Relaxed structures from a DFT study of the Σ29 (520)[001] symmetric tilt grain boundary in CsCl-type RuAl

They can include metastable forms and reference structures, such as a clean host or a free molecule. Learned potentials proposed many of the starting structures, and made any amorphous part.

One form of the boundary (98 Al and 98 Ru atoms), relaxed in r2SCAN:
196
Lattice="5.9661 0 0 2.983 16.0641 0 0 0 27.7261" pbc="T T T"
Al 2.983 8.846 0.19
Al 5.966 8.839 0.191
Ru 1.492 4.098 0.459
Ru 4.474 4.098 0.459
Al 2.983 15.527 0.58
Al 5.966 15.525 0.575
Ru 4.476 10.823 0.961
Ru 7.457 10.823 0.961
Al 2.983 6.048 1.271
Al 5.966 6.051 1.271
Ru 1.494 1.335 1.534
Ru 4.472 1.335 1.534
Al 2.983 12.726 1.797
Al 5.966 12.73 1.794
Ru 1.494 8.012 2.09
Ru 4.472 8.012 2.09
Al 2.983 3.25 2.384
Al 5.966 3.249 2.38
Ru 4.48 14.714 2.533
Ru 7.452 14.714 2.533
Al 2.983 10.02 2.847
Al 5.966 10.014 2.843
Ru 1.492 5.174 3.219
Ru 4.474 5.174 3.219
Al 2.983 0.499 3.558
Al 5.966 0.497 3.554
Al 2.983 7.088 3.941
Al 5.966 7.083 3.936
Ru 4.483 11.918 3.854
Ru 7.449 11.918 3.854
Ru 1.49 2.401 4.326
Ru 4.476 2.401 4.326
Al 2.983 13.932 4.302
Al 5.966 13.945 4.346
Ru 4.481 9.007 4.763
Ru 7.451 9.007 4.763
Al 2.983 4.327 5.149
Al 5.966 4.329 5.15
Al 2.983 10.807 5.582
Al 5.966 10.842 5.598
Ru 4.454 15.572 5.76
Ru 7.478 15.572 5.76
Ru 1.494 6.382 5.927
Ru 4.472 6.382 5.927
Al 2.983 1.693 6.166
Al 5.966 1.707 6.179
Ru 5.966 13.19 6.639
Ru 2.983 8.317 6.749
Ru 5.966 8.313 6.739
Al 2.983 13.265 6.81
Ru 1.493 3.566 7.207
Ru 4.473 3.566 7.207
Ru 4.466 11.208 7.593
Ru 7.466 11.208 7.593
Al 2.983 5.617 7.749
Al 5.966 5.612 7.746
Al 2.983 15.807 7.928
Al 5.966 15.772 7.873
Ru 4.492 13.971 8.651
Ru 7.441 13.971 8.651
Al 2.983 9.435 8.818
Al 5.966 9.459 8.794
Al 2.983 2.734 9.037
Al 5.966 2.727 9.034
Ru 1.488 7.303 9.11
Ru 4.478 7.303 9.11
Al 2.983 12.116 9.585
Al 5.966 12.111 9.584
Ru 1.497 0.806 9.676
Ru 4.469 0.806 9.676
Al 2.983 5.591 10.361
Al 5.966 5.588 10.36
Ru 4.475 10.241 10.548
Ru 7.457 10.241 10.548
Al 2.983 14.943 10.616
Al 5.966 14.929 10.596
Ru 1.491 3.608 10.855
Ru 4.475 3.608 10.855
Al 5.966 8.246 11.244
Al 2.983 8.247 11.254
Ru 4.473 13.022 11.485
Ru 7.459 13.022 11.485
Al 2.983 1.661 11.691
Al 5.966 1.657 11.687
Ru 1.491 6.392 12.145
Ru 4.475 6.392 12.145
Al 2.983 11.132 12.437
Al 5.966 11.134 12.437
Ru 4.476 15.79 12.515
Ru 7.456 15.79 12.515
Al 2.983 4.404 12.875
Al 5.966 4.405 12.875
Ru 4.477 9.157 13.198
Ru 7.455 9.157 13.198
Al 2.983 13.889 13.438
Al 5.966 13.888 13.434
Ru 1.49 2.486 13.672
Ru 4.476 2.486 13.672
Al 2.983 7.225 14.054
Al 5.966 7.219 14.053
Ru 4.475 11.967 14.322
Ru 7.457 11.967 14.322
Al 2.983 0.539 14.438
Al 5.966 0.537 14.443
Ru 1.493 5.242 14.824
Ru 4.473 5.242 14.824
Al 2.983 10.013 15.134
Al 5.966 10.016 15.134
Ru 4.477 14.73 15.398
Ru 7.455 14.73 15.398
Al 2.983 3.334 15.657
Al 5.966 3.338 15.661
Ru 4.477 8.052 15.954
Ru 7.455 8.052 15.954
Al 2.983 12.815 16.243
Al 5.966 12.814 16.247
Ru 1.497 1.35 16.396
Ru 4.469 1.35 16.396
Al 5.966 6.044 16.71
Al 2.983 6.05 16.706
Ru 4.475 10.89 17.082
Ru 7.457 10.89 17.082
Al 2.983 15.567 17.417
Al 5.966 15.565 17.421
Ru 1.5 4.146 17.717
Ru 4.466 4.146 17.717
Al 2.983 8.981 17.799
Al 5.966 8.976 17.804
Al 2.983 2.119 18.209
Al 5.966 2.132 18.165
Ru 4.473 13.663 18.189
Ru 7.459 13.663 18.189
Ru 1.498 7.057 18.626
Ru 4.468 7.057 18.626
Al 2.983 11.735 19.013
Al 5.966 11.737 19.012
Al 5.966 5.257 19.445
Al 2.983 5.222 19.462
Ru 1.471 0.493 19.623
Ru 4.495 0.493 19.623
Ru 4.477 9.682 19.79
Ru 7.455 9.682 19.79
Al 2.983 14.357 20.042
Al 5.966 14.371 20.029
Ru 2.983 2.874 20.502
Ru 5.966 7.748 20.612
Ru 2.983 7.752 20.602
Al 5.966 2.799 20.673
Ru 4.477 12.498 21.07
Ru 7.456 12.498 21.07
Ru 1.483 4.856 21.456
Ru 4.483 4.856 21.456
Al 5.966 10.447 21.612
Al 2.983 10.452 21.609
Al 2.983 0.292 21.736
Al 5.966 0.257 21.791
Ru 1.509 2.093 22.514
Ru 4.458 2.093 22.514
Al 2.983 6.605 22.658
Al 5.966 6.63 22.681
Al 2.983 13.337 22.897
Al 5.966 13.331 22.9
Ru 4.471 8.761 22.973
Ru 7.461 8.761 22.973
Al 5.966 3.948 23.448
Al 2.983 3.953 23.447
Ru 4.48 15.258 23.539
Ru 7.452 15.258 23.539
Al 2.983 10.476 24.223
Al 5.966 10.473 24.224
Ru 1.492 5.823 24.411
Ru 4.474 5.823 24.411
Al 2.983 1.135 24.459
Al 5.966 1.121 24.479
Ru 4.474 12.456 24.718
Ru 7.458 12.456 24.718
Al 2.983 7.818 25.107
Al 5.966 7.817 25.117
Ru 1.49 3.042 25.348
Ru 4.476 3.042 25.348
Al 2.983 14.407 25.55
Al 5.966 14.404 25.554
Ru 4.474 9.672 26.008
Ru 7.458 9.672 26.008
Al 2.983 4.93 26.3
Al 5.966 4.932 26.3
Ru 1.493 0.274 26.378
Ru 4.473 0.274 26.378
Al 2.983 11.659 26.738
Al 5.966 11.66 26.738
Ru 1.494 6.907 27.061
Ru 4.472 6.907 27.061
Al 2.983 2.176 27.297
Al 5.966 2.175 27.301
Ru 4.473 13.578 27.535
Ru 7.459 13.578 27.535

One form of the boundary (90 Al and 90 Ru atoms), relaxed in r2SCAN:
180
Lattice="5.9661 0 0 2.983 16.0641 0 0 0 25.6235" pbc="T T T"
Ru 4.48 9.654 0.068
Ru 7.452 9.654 0.068
Al 2.983 4.936 0.178
Al 5.966 4.939 0.182
Ru 1.49 0.165 0.674
Ru 4.476 0.165 0.674
Ru 1.499 6.866 1.071
Ru 4.467 6.866 1.071
Al 2.983 11.505 1.063
Al 5.966 11.507 1.062
Al 2.983 2.154 1.368
Al 5.966 2.157 1.373
Ru 4.476 13.484 1.78
Ru 7.456 13.484 1.78
Al 2.983 8.793 1.964
Al 5.966 8.785 1.97
Ru 1.494 4.101 2.117
Ru 4.472 4.101 2.117
Al 2.983 15.387 2.624
Al 5.966 15.39 2.623
Al 2.983 6.027 3.003
Al 5.966 6.051 2.961
Ru 4.475 10.668 2.985
Ru 7.457 10.668 2.985
Ru 1.493 1.306 3.337
Ru 4.473 1.306 3.337
Al 2.983 12.648 3.72
Al 5.966 12.648 3.721
Ru 1.5 7.959 3.913
Ru 4.466 7.959 3.913
Al 2.983 3.264 4.005
Al 5.966 3.251 4.002
Ru 4.475 14.569 4.581
Ru 7.458 14.569 4.581
Ru 1.466 5.128 4.927
Ru 4.5 5.128 4.927
Al 2.983 9.795 4.996
Al 5.966 9.8 4.986
Al 5.966 0.443 5.239
Al 2.983 0.452 5.24
Al 2.983 7.05 5.708
Al 5.966 7.113 5.679
Ru 4.474 11.79 5.675
Ru 7.458 11.79 5.675
Ru 1.513 2.425 6.016
Ru 4.453 2.425 6.016
Al 2.983 13.769 6.506
Al 5.966 13.767 6.505
Al 5.966 4.268 6.881
Ru 2.983 4.355 6.856
Ru 4.475 8.807 7.131
Ru 7.457 8.807 7.131
Ru 4.479 15.902 7.274
Ru 7.453 15.902 7.274
Al 2.983 11.101 7.518
Al 5.966 11.094 7.517
Ru 5.966 1.824 8.04
Ru 2.983 1.87 8.019
Al 2.983 6.589 8.257
Al 5.966 6.628 8.292
Ru 4.476 13.003 8.531
Ru 7.456 13.003 8.531
Ru 1.49 4.558 8.986
Ru 4.476 4.558 8.986
Al 2.983 15.064 9.063
Al 5.966 15.064 9.071
Al 2.983 9.169 9.276
Al 5.966 9.174 9.283
Ru 1.497 7.385 10.088
Ru 4.469 7.385 10.088
Al 2.983 2.849 10.193
Al 5.966 2.856 10.176
Ru 1.488 0.722 10.379
Ru 4.478 0.722 10.379
Al 2.983 12.205 10.363
Al 5.966 12.201 10.363
Al 2.983 5.503 10.964
Al 5.966 5.518 10.988
Ru 4.473 10.287 11.018
Ru 7.459 10.287 11.018
Al 2.983 15.109 11.687
Al 5.966 15.108 11.689
Ru 1.49 3.65 11.951
Ru 4.476 3.65 11.951
Al 5.966 8.342 11.983
Al 2.983 8.351 11.991
Ru 4.474 13.112 12.165
Ru 7.459 13.112 12.165
Al 2.983 1.673 12.62
Al 5.966 1.675 12.62
Ru 1.497 6.41 12.88
Ru 4.469 6.41 12.88
Al 2.983 11.125 12.994
Al 5.966 11.128 12.99
Ru 4.473 15.899 13.486
Ru 7.459 15.899 13.486
Al 2.983 4.557 13.874
Al 5.966 4.559 13.874
Ru 4.482 9.198 13.883
Ru 7.45 9.198 13.883
Al 2.983 13.907 14.185
Al 5.966 13.91 14.179
Ru 1.493 2.58 14.591
Ru 4.473 2.58 14.591
Al 2.983 7.279 14.782
Al 5.966 7.271 14.775
Ru 4.477 11.963 14.929
Ru 7.455 11.963 14.929
Al 2.983 0.675 15.435
Al 5.966 0.677 15.436
Ru 1.492 5.397 15.797
Ru 4.474 5.397 15.797
Al 2.983 10.013 15.773
Al 5.966 10.038 15.814
Ru 4.476 14.758 16.149
Ru 7.456 14.758 16.149
Al 2.983 3.416 16.532
Al 5.966 3.416 16.532
Ru 4.483 8.105 16.725
Ru 7.449 8.105 16.725
Al 2.983 12.813 16.813
Al 5.966 12.8 16.816
Ru 1.491 1.495 17.392
Ru 4.475 1.495 17.392
Ru 4.449 10.936 17.739
Ru 7.483 10.936 17.739
Al 2.983 6.264 17.797
Al 5.966 6.269 17.808
Al 2.983 15.621 18.05
Al 5.966 15.612 18.051
Ru 1.491 4.274 18.486
Ru 4.475 4.274 18.486
Al 2.983 8.951 18.491
Al 5.966 9.014 18.52
Ru 4.496 13.639 18.828
Ru 7.436 13.639 18.828
Al 2.983 2.297 19.317
Al 5.966 2.295 19.318
Ru 5.966 11.709 19.667
Al 2.983 11.796 19.692
Ru 1.492 7.257 19.943
Ru 4.474 7.257 19.943
Ru 1.496 0.162 20.086
Ru 4.47 0.162 20.086
Al 2.983 4.97 20.328
Al 5.966 4.963 20.33
Ru 5.966 14.194 20.831
Ru 2.983 14.24 20.852
Al 2.983 9.436 21.104
Al 5.966 9.475 21.069
Ru 1.493 3.061 21.342
Ru 4.473 3.061 21.342
Ru 4.473 11.506 21.798
Ru 7.459 11.506 21.798
Al 2.983 1 21.883
Al 5.966 1 21.874
Al 2.983 6.89 22.095
Al 5.966 6.895 22.087
Ru 4.48 8.68 22.9
Ru 7.452 8.68 22.9
Al 2.983 13.208 22.987
Al 5.966 13.215 23.005
Al 2.983 3.863 23.175
Al 5.966 3.859 23.174
Ru 4.471 15.342 23.191
Ru 7.461 15.342 23.191
Ru 1.49 5.777 23.83
Ru 4.476 5.777 23.83
Al 2.983 10.546 23.8
Al 5.966 10.561 23.776
Al 2.983 0.956 24.501
Al 5.966 0.955 24.499
Al 2.983 7.722 24.795
Al 5.966 7.714 24.802
Ru 4.473 12.415 24.763
Ru 7.459 12.415 24.763
Ru 1.491 2.952 24.976
Ru 4.476 2.952 24.976
Al 2.983 14.389 25.432
Al 5.966 14.391 25.431

One form of the boundary (94 Al and 94 Ru atoms), relaxed in r2SCAN:
188
Lattice="5.9661 0 0 0 16.0641 0 0 0 26.5146" pbc="T T T"
Al 1.492 5.344 0.157
Al 4.475 5.34 0.154
Ru 2.984 0.661 0.287
Ru 5.965 0.661 0.287
Al 1.492 11.983 0.666
Al 4.475 11.984 0.662
Ru 2.985 7.26 1.078
Ru 5.964 7.26 1.078
Al 1.492 2.581 1.214
Al 4.475 2.584 1.21
Ru 0 13.931 1.439
Ru 2.983 13.931 1.439
Al 1.492 9.179 1.852
Al 4.475 9.184 1.851
Ru 0.001 4.514 2.106
Ru 2.982 4.514 2.106
Al 1.492 15.888 2.197
Al 4.475 15.889 2.2
Ru 2.985 11.186 2.569
Ru 5.965 11.186 2.569
Al 1.492 6.439 3.037
Al 4.475 6.432 3.032
Ru 0 1.715 3.132
Ru 2.983 1.715 3.132
Al 1.492 13.05 3.409
Al 4.475 13.054 3.403
Ru 2.992 8.411 3.909
Ru 5.957 8.411 3.909
Al 1.492 3.623 4.002
Al 4.475 3.621 4.001
Ru 0.003 14.976 4.116
Ru 2.98 14.976 4.116
Al 1.492 10.422 4.317
Al 4.475 10.443 4.343
Al 1.492 0.801 4.994
Al 4.475 0.799 4.992
Ru 2.987 5.504 5.002
Ru 5.962 5.504 5.002
Al 1.492 7.39 5.667
Al 4.475 7.413 5.679
Ru 0.017 12.105 5.714
Ru 2.966 12.105 5.714
Al 1.492 14.225 5.9
Al 4.475 14.216 5.886
Ru 0.001 2.62 6.004
Ru 2.982 2.62 6.004
Ru 4.475 9.975 6.68
Al 1.492 4.434 6.8
Al 4.475 4.428 6.802
Al 1.492 10.077 6.84
Ru 2.985 16.013 6.958
Ru 5.964 16.013 6.958
Ru 0.014 8.086 7.57
Ru 2.969 8.086 7.57
Al 1.492 12.638 7.923
Al 4.475 12.613 7.878
Ru 1.492 1.864 7.963
Ru 4.475 1.866 7.963
Al 1.492 6.308 8.636
Al 4.475 6.327 8.617
Ru 3 10.818 8.656
Ru 5.949 10.818 8.656
Al 1.492 15.509 8.943
Al 4.475 15.514 8.945
Ru 2.986 4.26 8.959
Ru 5.964 4.26 8.959
Al 1.492 8.962 9.586
Al 4.475 8.959 9.582
Ru 2.986 13.658 9.683
Ru 5.963 13.658 9.683
Al 1.492 2.535 10.249
Al 4.475 2.532 10.249
Ru 2.985 7.078 10.441
Ru 5.964 7.078 10.441
Al 1.492 11.764 10.649
Al 4.475 11.751 10.622
Ru 0 0.505 10.703
Ru 2.983 0.505 10.703
Al 1.492 5.152 11.154
Al 4.475 5.153 11.152
Ru 2.985 9.849 11.486
Ru 5.964 9.849 11.486
Al 1.492 14.598 11.607
Al 4.475 14.602 11.609
Ru 2.984 3.277 12.027
Ru 5.965 3.277 12.027
Al 1.492 7.969 12.387
Al 4.475 7.966 12.393
Ru 2.988 12.655 12.532
Ru 5.962 12.655 12.532
Al 1.492 1.265 12.739
Al 4.475 1.265 12.74
Ru 0.002 6.021 13.139
Ru 2.981 6.021 13.139
Al 1.492 10.724 13.412
Al 4.475 10.72 13.414
Ru 0.001 15.403 13.545
Ru 2.982 15.403 13.545
Al 1.492 4.08 13.919
Al 4.475 4.081 13.923
Ru 0.002 8.805 14.335
Ru 2.981 8.805 14.335
Al 1.492 13.48 14.467
Al 4.475 13.483 14.472
Ru 0 2.133 14.697
Ru 2.983 2.133 14.697
Al 1.492 6.88 15.108
Al 4.475 6.885 15.109
Ru 2.984 11.55 15.364
Ru 5.965 11.55 15.364
Al 1.492 0.175 15.457
Al 4.475 0.176 15.454
Ru 0.001 4.878 15.826
Ru 2.982 4.878 15.826
Al 1.492 9.632 16.289
Al 4.475 9.625 16.294
Ru 0 14.349 16.39
Ru 2.983 14.349 16.39
Al 1.492 3.01 16.66
Al 4.475 3.014 16.667
Ru 0.009 7.653 17.166
Ru 2.974 7.653 17.166
Al 1.492 12.443 17.258
Al 4.475 12.441 17.259
Ru 2.986 1.088 17.374
Ru 5.963 1.088 17.374
Al 1.492 5.622 17.6
Al 4.475 5.642 17.575
Al 1.492 15.265 18.249
Ru 0.004 10.56 18.26
Ru 2.979 10.56 18.26
Al 4.475 15.263 18.251
Al 1.492 8.651 18.936
Al 4.475 8.674 18.924
Ru 3 3.959 18.971
Ru 5.949 3.959 18.971
Al 1.492 1.848 19.143
Al 4.475 1.84 19.157
Ru 2.984 13.445 19.261
Ru 5.965 13.445 19.261
Ru 1.492 6.089 19.938
Al 4.475 5.987 20.097
Al 1.492 11.636 20.059
Al 4.475 11.63 20.058
Ru 0.002 0.051 20.216
Ru 2.981 0.051 20.216
Ru 2.997 7.978 20.827
Ru 5.952 7.978 20.827
Al 1.492 3.451 21.135
Al 4.475 3.426 21.18
Ru 1.492 14.198 21.22
Ru 4.475 14.2 21.22
Ru 0.017 5.246 21.913
Ru 2.966 5.246 21.913
Al 1.492 9.737 21.875
Al 4.475 9.756 21.894
Al 1.492 0.55 22.202
Al 4.475 0.555 22.2
Ru 0.002 11.805 22.216
Ru 2.981 11.805 22.216
Al 1.492 7.106 22.839
Al 4.475 7.102 22.843
Ru 0.003 2.406 22.941
Ru 2.98 2.406 22.941
Al 1.492 13.532 23.506
Al 4.475 13.53 23.506
Ru 0.002 8.986 23.699
Ru 2.981 8.986 23.699
Al 1.492 4.313 23.88
Al 4.475 4.301 23.906
Ru 0 15.559 23.961
Ru 2.984 15.559 23.961
Al 1.492 10.911 24.409
Al 4.475 10.912 24.412
Ru 0.002 6.215 24.743
Ru 2.981 6.215 24.743
Al 1.492 1.462 24.866
Al 4.475 1.466 24.865
Ru 0.001 12.787 25.284
Ru 2.982 12.787 25.284
Al 4.475 8.096 25.644
Al 1.492 8.098 25.651
Ru 0.004 3.409 25.789
Ru 2.979 3.409 25.789
Al 1.492 14.799 25.997
Al 4.475 14.799 25.997
Ru 2.985 10.043 26.397
Ru 5.964 10.043 26.397

One form of the boundary (48 Al and 48 Ru atoms), relaxed in r2SCAN:
96
Lattice="2.983 0 0 0 16.0641 0 0 0 27.1567" pbc="T T T"
Al 0 9.085 0.179
Ru 1.492 4.415 0.348
Al 0 15.775 0.6
Ru 1.492 11.034 1.018
Al 0 6.308 1.25
Ru 1.492 1.612 1.52
Al 0 12.977 1.784
Ru 1.492 8.258 2.074
Al 0 3.536 2.304
Ru 1.492 14.976 2.527
Al 0 10.162 2.931
Ru 1.492 5.43 3.19
Al 0 0.79 3.517
Ru 1.492 12.165 3.793
Al 0 7.341 3.883
Ru 1.492 2.717 4.292
Al 0 14.201 4.311
Ru 1.492 9.16 4.959
Al 0 4.648 5.14
Al 0 11.008 5.437
Ru 1.492 15.907 5.587
Ru 1.492 6.763 5.906
Al 0 1.918 6.131
Ru 0 13.19 6.495
Ru 1.492 3.762 7.201
Al 0 8.791 7.415
Ru 1.492 11.13 7.417
Al 0 5.783 7.553
Al 0 15.639 7.648
Ru 1.492 13.782 8.482
Al 0 2.571 8.866
Ru 1.492 7.2 8.973
Ru 1.492 0.586 9.437
Al 0 11.889 9.363
Ru 1.492 9.85 9.861
Al 0 5.318 10.075
Al 0 14.722 10.402
Ru 1.492 3.377 10.679
Al 0 8.047 10.971
Ru 1.492 12.751 11.226
Al 0 1.408 11.451
Ru 1.492 6.158 11.865
Al 0 10.76 11.912
Ru 1.492 15.539 12.273
Al 0 4.198 12.662
Ru 1.492 8.92 12.886
Al 0 13.62 13.163
Ru 1.492 2.248 13.412
Al 0 6.979 13.757
Ru 1.492 11.649 13.926
Al 0 0.289 14.178
Ru 1.492 5.03 14.597
Al 0 9.756 14.828
Ru 1.492 14.452 15.099
Al 0 3.087 15.363
Ru 1.492 7.806 15.653
Al 0 12.528 15.882
Ru 1.492 1.088 16.105
Al 0 5.902 16.51
Ru 1.492 10.634 16.768
Al 0 15.274 17.095
Ru 1.492 3.899 17.372
Al 0 8.723 17.461
Al 0 1.863 17.89
Ru 1.492 13.347 17.87
Ru 1.492 6.904 18.537
Al 0 11.416 18.719
Al 0 5.056 19.015
Ru 1.492 0.157 19.165
Ru 1.492 9.301 19.485
Al 0 14.146 19.709
Ru 0 2.874 20.073
Ru 1.492 12.302 20.779
Ru 1.492 4.934 20.995
Al 0 7.273 20.993
Al 0 10.282 21.132
Al 0 0.425 21.226
Ru 1.492 2.282 22.06
Al 0 13.493 22.445
Ru 1.492 8.864 22.551
Al 0 4.175 22.941
Ru 1.492 15.478 23.015
Ru 1.492 6.214 23.439
Al 0 10.746 23.653
Al 0 1.342 23.981
Ru 1.492 12.687 24.258
Al 0 8.017 24.549
Ru 1.492 3.313 24.804
Al 0 14.656 25.029
Ru 1.492 9.906 25.443
Al 0 5.304 25.49
Ru 1.492 0.525 25.851
Al 0 11.866 26.24
Ru 1.492 7.144 26.465
Al 0 2.445 26.741
Ru 1.492 13.817 26.991

One form of the boundary (48 Al and 48 Ru atoms), relaxed in r2SCAN:
96
Lattice="2.983 0 0 0 16.0641 0 0 0 27.1875" pbc="T T T"
Ru 0 1.685 0.128
Al 1.492 13.077 0.348
Ru 0 8.359 0.673
Al 1.492 3.633 0.93
Ru 0 14.999 1.193
Al 1.492 10.252 1.567
Ru 0 5.56 1.79
Al 1.492 0.856 2.075
Ru 0 12.224 2.315
Al 1.492 7.52 2.546
Ru 0 2.802 2.876
Al 1.492 14.213 3.089
Ru 0 9.391 3.559
Al 1.492 4.687 3.725
Ru 0 0.019 4.069
Al 1.492 11.328 4.231
Ru 0 6.728 4.467
Al 1.492 1.991 4.723
Ru 0 13.287 4.978
Al 1.492 8.544 5.651
Ru 0 3.794 5.829
Al 1.492 15.458 6.047
Al 1.492 5.805 6.138
Ru 0 10.571 6.242
Ru 0 13.669 7.233
Al 1.492 2.462 7.428
Ru 0 7.244 7.544
Ru 0 0.424 7.939
Al 1.492 11.8 8.018
Al 1.492 5.258 8.617
Ru 0 9.852 8.646
Al 1.492 14.679 9.08
Ru 0 3.288 9.234
Al 1.492 7.957 9.594
Ru 0 12.67 9.889
Al 1.492 1.317 9.994
Ru 0 6.062 10.435
Al 1.492 10.706 10.648
Ru 0 15.489 10.924
Al 1.492 4.108 11.231
Ru 0 8.821 11.515
Al 1.492 13.555 11.804
Ru 0 2.165 11.986
Al 1.492 6.882 12.353
Ru 0 11.584 12.592
Al 1.492 0.245 12.859
Ru 0 4.948 13.189
Al 1.492 9.66 13.453
Ru 0 14.379 13.722
Al 1.492 2.987 13.941
Ru 0 7.705 14.266
Al 1.492 12.432 14.524
Ru 0 1.065 14.787
Al 1.492 5.812 15.161
Ru 0 10.505 15.384
Al 1.492 15.208 15.669
Ru 0 3.84 15.909
Al 1.492 8.544 16.139
Ru 0 13.262 16.47
Al 1.492 1.851 16.683
Ru 0 6.673 17.153
Al 1.492 11.377 17.318
Ru 0 16.045 17.663
Al 1.492 4.736 17.825
Ru 0 9.336 18.06
Al 1.492 14.073 18.316
Ru 0 2.777 18.572
Al 1.492 7.52 19.245
Ru 0 12.27 19.422
Al 1.492 0.606 19.641
Al 1.492 10.259 19.732
Ru 0 5.493 19.836
Ru 0 2.395 20.827
Al 1.492 13.602 21.021
Ru 0 8.82 21.137
Ru 0 15.64 21.533
Al 1.492 4.264 21.611
Ru 0 6.212 22.24
Al 1.492 10.806 22.211
Al 1.492 1.385 22.674
Ru 0 12.777 22.827
Al 1.492 8.107 23.188
Ru 0 3.395 23.482
Al 1.492 14.747 23.588
Ru 0 10.002 24.029
Al 1.492 5.358 24.241
Ru 0 0.575 24.517
Al 1.492 11.956 24.824
Ru 0 7.243 25.108
Al 1.492 2.509 25.398
Ru 0 13.899 25.58
Al 1.492 9.182 25.947
Ru 0 4.48 26.186
Al 1.492 15.819 26.453
Ru 0 11.116 26.783
Al 1.492 6.404 27.047

One form of the boundary (48 Al and 48 Ru atoms), relaxed in r2SCAN:
96
Lattice="2.983 0 0 0 16.0641 0 0 0 27.1387" pbc="T T T"
Al 0 8.87 0.158
Ru 1.492 4.056 0.421
Al 0 15.537 0.571
Ru 1.492 10.851 0.927
Al 0 6.05 1.224
Ru 1.492 1.353 1.444
Al 0 12.827 1.668
Ru 1.492 8.032 2.023
Al 0 3.237 2.378
Ru 1.492 14.712 2.601
Al 0 10.015 2.821
Ru 1.492 5.213 3.119
Al 0 0.527 3.475
Ru 1.492 12.008 3.625
Al 0 7.194 3.888
Ru 1.492 2.407 4.327
Al 0 13.878 4.597
Ru 1.492 9.177 4.732
Al 0 4.351 5.034
Al 0 11.163 5.446
Ru 1.492 15.741 5.534
Ru 1.492 6.343 5.783
Al 0 1.553 6.326
Al 0 8.221 6.532
Ru 1.492 12.963 6.673
Ru 1.492 3.535 7.049
Ru 1.492 10.383 7.327
Al 0 14.928 7.443
Al 0 5.542 7.535
Ru 1.492 0.649 8.808
Al 0 2.691 8.808
Ru 1.492 7.288 8.808
Al 0 9.275 8.808
Ru 0 12.243 8.808
Al 0 5.542 10.081
Al 0 14.928 10.172
Ru 1.492 10.383 10.288
Ru 1.492 3.535 10.566
Ru 1.492 12.963 10.942
Al 0 8.221 11.084
Al 0 1.553 11.289
Ru 1.492 6.343 11.832
Ru 1.492 15.741 12.081
Al 0 11.163 12.169
Al 0 4.351 12.581
Ru 1.492 9.177 12.883
Al 0 13.878 13.018
Ru 1.492 2.407 13.288
Al 0 7.194 13.727
Ru 1.492 12.008 13.99
Al 0 0.527 14.14
Ru 1.492 5.213 14.497
Al 0 10.015 14.794
Ru 1.492 14.712 15.014
Al 0 3.237 15.237
Ru 1.492 8.032 15.592
Al 0 12.827 15.947
Ru 1.492 1.353 16.171
Al 0 6.05 16.391
Ru 1.492 10.851 16.688
Al 0 15.537 17.044
Ru 1.492 4.056 17.195
Al 0 8.87 17.458
Ru 1.492 13.657 17.896
Al 0 2.186 18.166
Ru 1.492 6.887 18.302
Al 0 11.713 18.603
Al 0 4.901 19.015
Ru 1.492 0.323 19.103
Ru 1.492 9.721 19.353
Al 0 14.511 19.896
Al 0 7.843 20.101
Ru 1.492 3.101 20.242
Ru 1.492 12.529 20.618
Ru 1.492 5.681 20.897
Al 0 1.136 21.013
Al 0 10.522 21.104
Ru 0 3.821 22.377
Al 0 6.79 22.377
Ru 1.492 8.777 22.377
Al 0 13.373 22.377
Ru 1.492 15.415 22.377
Al 0 10.522 23.65
Al 0 1.136 23.741
Ru 1.492 5.681 23.857
Ru 1.492 12.529 24.136
Ru 1.492 3.101 24.512
Al 0 7.843 24.653
Al 0 14.511 24.858
Ru 1.492 9.721 25.401
Ru 1.492 0.323 25.651
Al 0 4.901 25.738
Al 0 11.713 26.151
Ru 1.492 6.887 26.452
Al 0 2.186 26.588
Ru 1.492 13.657 26.857

One form of the boundary (48 Al and 48 Ru atoms), relaxed in r2SCAN:
96
Lattice="2.983 0 0 0 16.0641 0 0 0 27.1275" pbc="T T T"
Al 0 9.426 0.134
Ru 1.492 4.733 0.389
Al 0 0 0.702
Ru 1.492 11.331 1.015
Al 0 6.638 1.27
Ru 1.492 1.935 1.579
Al 0 13.315 1.746
Ru 1.492 8.595 2.077
Al 0 3.885 2.345
Ru 1.492 15.242 2.61
Al 0 10.44 3.015
Ru 1.492 5.805 3.205
Al 0 1.087 3.521
Ru 1.492 12.438 3.673
Al 0 7.751 3.954
Ru 1.492 3.039 4.324
Al 0 14.439 4.457
Al 0 4.927 5.096
Ru 1.492 9.594 5.119
Ru 1.492 0.221 5.511
Al 0 11.63 5.551
Ru 1.492 6.976 5.907
Al 0 2.225 6.138
Ru 1.492 13.544 6.34
Ru 1.492 3.93 7.484
Al 0 5.907 7.484
Al 0 8.646 7.484
Ru 1.492 10.794 7.484
Al 0 15.51 7.484
Ru 1.492 13.544 8.628
Al 0 2.225 8.83
Ru 1.492 6.976 9.061
Al 0 11.63 9.417
Ru 1.492 0.221 9.457
Ru 1.492 9.594 9.849
Al 0 4.927 9.872
Al 0 14.439 10.511
Ru 1.492 3.039 10.645
Al 0 7.751 11.014
Ru 1.492 12.438 11.295
Al 0 1.087 11.448
Ru 1.492 5.805 11.763
Al 0 10.44 11.953
Ru 1.492 15.242 12.358
Al 0 3.885 12.623
Ru 1.492 8.595 12.891
Al 0 13.315 13.223
Ru 1.492 1.935 13.39
Al 0 6.638 13.698
Ru 1.492 11.331 13.953
Al 0 0 14.266
Ru 1.492 4.733 14.579
Al 0 9.426 14.834
Ru 1.492 14.13 15.142
Al 0 2.749 15.309
Ru 1.492 7.469 15.641
Al 0 12.179 15.909
Ru 1.492 0.822 16.174
Al 0 5.624 16.578
Ru 1.492 10.259 16.769
Al 0 14.977 17.084
Ru 1.492 3.626 17.236
Al 0 8.313 17.518
Ru 1.492 13.025 17.887
Al 0 1.625 18.021
Ru 1.492 6.47 18.683
Al 0 11.137 18.66
Al 0 4.434 19.115
Ru 1.492 15.844 19.075
Ru 1.492 9.089 19.471
Al 0 13.84 19.702
Ru 1.492 2.52 19.904
Al 0 0.554 21.048
Ru 1.492 5.27 21.048
Al 0 7.418 21.048
Al 0 10.157 21.048
Ru 1.492 12.134 21.048
Ru 1.492 2.52 22.192
Al 0 13.84 22.394
Ru 1.492 9.089 22.625
Al 0 4.434 22.981
Ru 1.492 15.844 23.02
Ru 1.492 6.47 23.413
Al 0 11.137 23.435
Al 0 1.625 24.074
Ru 1.492 13.025 24.208
Al 0 8.313 24.578
Ru 1.492 3.626 24.859
Al 0 14.977 25.011
Ru 1.492 10.259 25.327
Al 0 5.624 25.517
Ru 1.492 0.822 25.922
Al 0 12.179 26.187
Ru 1.492 7.469 26.455
Al 0 2.749 26.786
Ru 1.492 14.13 26.953
